Relaxed point defects in ZrIrP (Pnma)

Each is one defect in a periodic cell, named by the atoms that it adds and removes. Nearby atoms may have rearranged, and its site needn't be the most stable one. Unless it was free, the lattice is the bulk crystal's, which may come from another functional.

One interstitial He atom (HeIr16P16Zr16), relaxed in r2SCAN with the lattice free:
49
Lattice="6.5677 0 7.3918 6.5484 0 -7.3748 -6.558 7.6897 -0.0085" pbc="T T T"
P 4.827 2.878 -6.5
Zr 6.714 0.967 -6.07
He 2.034 4.806 -5.903
Zr 3.605 4.806 -4.927
P 1.559 6.777 -4.586
Ir 5.614 2.88 -4.185
Ir -0.98 6.713 -4.157
Ir 1.006 4.806 -3.33
Ir 7.482 0.965 -3.212
P 4.999 0.961 -2.783
P -1.592 4.806 -2.797
P 5.028 4.806 -2.728
Zr 3.129 2.864 -2.375
Zr -3.453 6.748 -2.384
Zr 3.129 6.749 -2.375
Zr -0.163 2.909 -1.336
Zr 6.393 2.884 -1.316
Zr -0.163 6.703 -1.336
P 1.724 4.806 -0.951
P 8.25 0.924 -0.908
P 1.692 0.999 -0.916
Ir 10.82 0.944 -0.461
Ir 4.262 0.979 -0.469
Ir -2.355 4.806 -0.458
Ir 4.196 4.806 -0.482
Ir 8.893 2.738 0.448
Ir -4.223 6.874 0.431
Ir 2.339 2.898 0.47
Ir 2.339 6.714 0.47
P 4.829 2.879 0.9
P -1.721 6.734 0.874
P 4.829 6.733 0.9
Zr 6.724 0.956 1.314
Zr 0.18 4.806 1.28
Zr 6.6 4.806 1.289
Zr 10.006 0.946 2.393
Zr 3.448 0.976 2.385
Zr 3.432 4.806 2.384
P 8.127 2.835 2.806
P 1.561 2.885 2.783
P 1.561 6.727 2.783
Ir 5.588 2.899 3.235
Ir -0.934 6.732 3.19
Ir 0.939 4.806 4.146
Ir 7.492 0.957 4.171
P 5.009 0.961 4.601
Zr 3.115 2.864 5.007
Zr -0.155 6.728 6.059
P 1.732 4.806 6.445
